Relaxed structures: Al0.4375Ga0.5625Sb/In0.8125Al0.1875Sb on In0.3125Ga0.6875Sb(110)

Each layer is strained to the substrate's lattice, and an alloy is one quasirandom cell.

Bulk Al0.4375Ga0.5625Sb, strained in its (110) plane (7 Al, 9 Ga and 16 Sb atoms), relaxed in r2SCAN+rVV10:
32
Lattice="8.8247 0 0 0 12.48 0 0 0 8.5961" pbc="T T T"
Sb 2.216 4.687 1.066
Sb 6.61 4.675 1.073
Ga 4.418 6.221 1.07
Al 8.821 6.219 1.07
Sb 2.206 10.931 1.075
Sb 6.619 10.918 1.066
Al 4.417 12.469 1.071
Al 8.819 12.471 1.071
Sb 4.424 1.569 3.232
Sb 8.813 1.573 3.23
Al 2.21 3.109 3.23
Ga 6.615 3.111 3.23
Sb 0.001 7.799 3.232
Sb 4.412 7.792 3.227
Al 2.208 9.346 3.231
Al 6.618 9.339 3.229
Ga 4.418 0 5.38
Ga 8.819 0.001 5.38
Sb 2.206 4.703 5.379
Sb 6.618 4.691 5.371
Ga 4.418 6.224 5.379
Ga 8.819 6.227 5.38
Sb 6.616 10.939 5.378
Sb 2.209 10.952 5.373
Sb 0 1.587 7.517
Sb 4.412 1.582 7.515
Ga 2.21 3.118 7.511
Ga 6.614 3.113 7.512
Sb 4.423 7.804 7.52
Sb 8.813 7.813 7.515
Al 2.206 9.349 7.514
Ga 6.615 9.349 7.511

Bulk In0.8125Al0.1875Sb, strained in its (110) plane (3 Al, 13 In and 16 Sb atoms), relaxed in r2SCAN+rVV10:
32
Lattice="8.8247 0 0 0 12.48 0 0 0 9.3709" pbc="T T T"
In 8.812 0.056 1.15
Sb 6.602 4.541 1.082
In 4.424 0.069 1.153
Sb 2.217 4.623 1.173
In 8.799 6.247 1.158
In 4.434 6.262 1.16
Sb 2.219 10.884 1.167
Sb 6.605 10.862 1.171
Sb 8.823 1.551 3.516
In 2.244 3.157 3.548
In 6.583 3.166 3.544
Sb 8.816 7.765 3.519
In 2.244 9.39 3.548
In 6.584 9.394 3.546
Sb 4.416 1.445 3.603
Sb 4.425 7.66 3.606
Al 4.426 0.049 5.872
In 8.814 0.064 5.873
Sb 6.536 4.642 5.948
Sb 2.287 4.725 5.858
Al 4.434 6.239 5.871
In 8.802 6.256 5.87
Sb 2.289 10.987 5.865
Sb 6.536 10.964 5.856
Sb 4.495 1.522 8.108
Sb 4.41 7.684 8.108
Sb 8.743 1.627 8.19
Al 6.584 3.142 8.171
In 2.24 3.154 8.169
Sb 0.001 7.791 8.195
In 2.243 9.403 8.17
In 6.581 9.397 8.167

A superlattice of the two layers (20 Al, 18 Ga, 26 In and 64 Sb atoms), relaxed in r2SCAN:
128
Lattice="8.8247 0 0 0 12.48 0 0 0 35.9341" pbc="T T T"
Sb 6.604 4.675 1.022
Al 4.427 0.04 1.055
Al 8.808 0.041 1.064
Sb 2.218 4.752 1.121
Ga 4.43 6.225 1.064
Al 8.808 6.225 1.064
Sb 2.21 11.027 1.099
Sb 6.613 10.996 1.123
Sb 4.42 1.622 3.209
Sb 8.816 1.617 3.221
Al 2.206 3.145 3.243
Ga 6.617 3.144 3.205
Sb 4.416 7.84 3.188
Sb 8.821 7.835 3.204
Al 2.204 9.382 3.208
Al 6.621 9.374 3.235
Sb 6.618 4.728 5.347
Ga 4.417 6.261 5.347
Ga 4.417 0.03 5.351
Ga 8.82 0.03 5.362
Sb 2.206 4.74 5.382
Ga 8.82 6.263 5.359
Sb 2.208 10.978 5.359
Sb 6.617 10.971 5.379
Sb 0 1.617 7.5
Sb 4.411 1.611 7.493
Ga 2.21 3.148 7.509
Ga 6.614 3.145 7.492
Sb 4.421 7.837 7.497
Sb 8.814 7.846 7.498
Al 2.207 9.383 7.505
Ga 6.615 9.38 7.51
Ga 4.418 6.254 9.646
Al 4.417 0.024 9.652
Al 8.819 0.025 9.651
Sb 2.214 4.722 9.657
Sb 6.611 4.71 9.655
Al 8.821 6.255 9.65
Sb 2.206 10.966 9.664
Sb 6.618 10.955 9.659
Sb 4.421 1.607 11.812
Sb 8.816 1.615 11.803
Al 2.21 3.148 11.822
Ga 6.614 3.146 11.818
Sb 0 7.84 11.808
Sb 4.412 7.829 11.803
Al 2.208 9.382 11.823
Al 6.617 9.376 11.82
Ga 8.82 0.035 13.943
Ga 4.417 0.032 13.958
Sb 2.205 4.749 13.969
Sb 6.62 4.734 13.963
Ga 4.418 6.258 13.955
Ga 8.819 6.26 13.951
Sb 2.206 10.997 13.965
Sb 6.619 10.987 13.966
Sb 0.003 1.635 16.054
Sb 4.41 1.646 16.063
Ga 2.204 3.139 16.079
Ga 6.622 3.132 16.087
Sb 4.422 7.882 16.056
Sb 8.816 7.871 16.054
Al 2.204 9.379 16.09
Ga 6.622 9.375 16.076
In -0.001 0 18.348
Sb 2.215 4.564 18.299
Sb 6.609 4.553 18.325
Sb 2.215 10.79 18.334
Sb 6.61 10.793 18.301
In 4.414 0.012 18.357
In 8.819 6.242 18.352
In 4.417 6.257 18.358
Sb 0 1.508 20.71
In 2.248 3.122 20.71
Sb 8.82 7.731 20.733
In 6.581 9.36 20.718
Sb 4.416 1.394 20.807
In 6.582 3.127 20.756
Sb 4.424 7.615 20.828
In 2.249 9.352 20.753
Sb 2.286 4.681 23.039
Sb 6.536 10.927 23.041
Al 4.426 0.015 23.082
In 8.814 0.032 23.075
Al 4.433 6.197 23.088
In 8.801 6.218 23.078
Sb 2.29 10.955 23.066
Sb 6.536 4.6 23.162
Sb 4.496 1.489 25.317
Sb 4.41 7.65 25.319
Sb 8.743 1.591 25.398
In 2.24 3.121 25.364
Al 6.585 3.106 25.383
Sb 0.002 7.756 25.402
In 2.243 9.373 25.372
In 6.582 9.364 25.361
In 4.424 0.037 27.734
In 8.812 0.021 27.731
Sb 6.6 4.508 27.661
Sb 2.218 4.588 27.744
In 4.433 6.231 27.744
In 8.799 6.211 27.738
Sb 2.22 10.85 27.743
Sb 6.604 10.827 27.741
Sb 8.823 1.512 30.106
In 2.244 3.121 30.12
In 6.584 3.132 30.12
Sb 8.815 7.728 30.105
In 2.244 9.355 30.122
In 6.585 9.362 30.119
Sb 4.417 1.408 30.189
Sb 4.427 7.625 30.197
Sb 2.287 4.682 32.436
Sb 2.289 10.943 32.443
Sb 6.535 10.919 32.44
Al 4.426 0.015 32.463
In 8.812 0.033 32.473
Sb 6.536 4.602 32.524
Al 4.433 6.205 32.467
In 8.802 6.227 32.464
Sb 4.496 1.462 34.726
Sb 4.411 7.619 34.739
Sb 8.741 1.576 34.821
In 2.243 3.125 34.762
Al 6.58 3.118 34.757
Sb 0 7.735 34.819
In 2.245 9.372 34.76
In 6.578 9.365 34.767
